Relaxed crystal structures

Ag3HgGaTe4 (P-43m), relaxed in r2SCAN+rVV10:
{"group": "P-43m", "cell": {"a": 6.416}, "sites": [["Ga", "1a", 0, 0, 0], ["Hg", "1b", 0.5, 0.5, 0.5], ["Ag", "3c", 0, 0.5, 0.5], ["Te", "4e", 0.2362, 0.2362, 0.2362]]}

Na2AgGaBi2 (P3m1), relaxed in r2SCAN+rVV10:
{"group": "P3m1", "cell": {"a": 4.804, "c": 7.629}, "sites": [["Na", "1a", 0, 0, 0.27], ["Na", "1a", 0, 0, 0.8113], ["Bi", "1b", "1/3", "2/3", 0.0143], ["Ag", "1c", "2/3", "1/3", 0.0972], ["Bi", "1c", "2/3", "1/3", 0.5011], ["Ga", "1b", "1/3", "2/3", 0.6375]]}

AgGaPo2 (P3m1), relaxed in r2SCAN+rVV10:
{"group": "P3m1", "cell": {"a": 4.582, "c": 7.464}, "sites": [["Po", "1b", "1/3", "2/3", 0], ["Ag", "1c", "2/3", "1/3", 0.1072], ["Po", "1c", "2/3", "1/3", 0.4951], ["Ga", "1b", "1/3", "2/3", 0.6442]]}

MgAgGa3Bi4 (P-43m), relaxed in r2SCAN+rVV10:
{"group": "P-43m", "cell": {"a": 6.506}, "sites": [["Mg", "1a", 0, 0, 0], ["Ag", "1b", 0.5, 0.5, 0.5], ["Ga", "3c", 0, 0.5, 0.5], ["Bi", "4e", 0.2464, 0.2464, 0.2464]]}

MgAgGa3Sb4 (P-43m), relaxed in r2SCAN+rVV10:
{"group": "P-43m", "cell": {"a": 6.323}, "sites": [["Mg", "1a", 0, 0, 0], ["Ag", "1b", 0.5, 0.5, 0.5], ["Ga", "3c", 0, 0.5, 0.5], ["Sb", "4e", 0.2472, 0.2472, 0.2472]]}

Li7Ag3Ga2Sn4 (P-43m), relaxed in r2SCAN+rVV10:
{"group": "P-43m", "cell": {"a": 6.582}, "sites": [["Ga", "1a", 0, 0, 0], ["Ga", "1b", 0.5, 0.5, 0.5], ["Ag", "3c", 0, 0.5, 0.5], ["Li", "3d", 0.5, 0, 0], ["Sn", "4e", 0.2477, 0.2477, 0.2477], ["Li", "4e", 0.7453, 0.7453, 0.7453]]}

AgGa4SnSb3 (P-43m), relaxed in r2SCAN+rVV10:
{"group": "P-43m", "cell": {"a": 6.219}, "sites": [["Sn", "1a", 0, 0, 0], ["Ag", "1b", 0.5, 0.5, 0.5], ["Sb", "3c", 0, 0.5, 0.5], ["Ga", "4e", 0.2409, 0.2409, 0.2409]]}
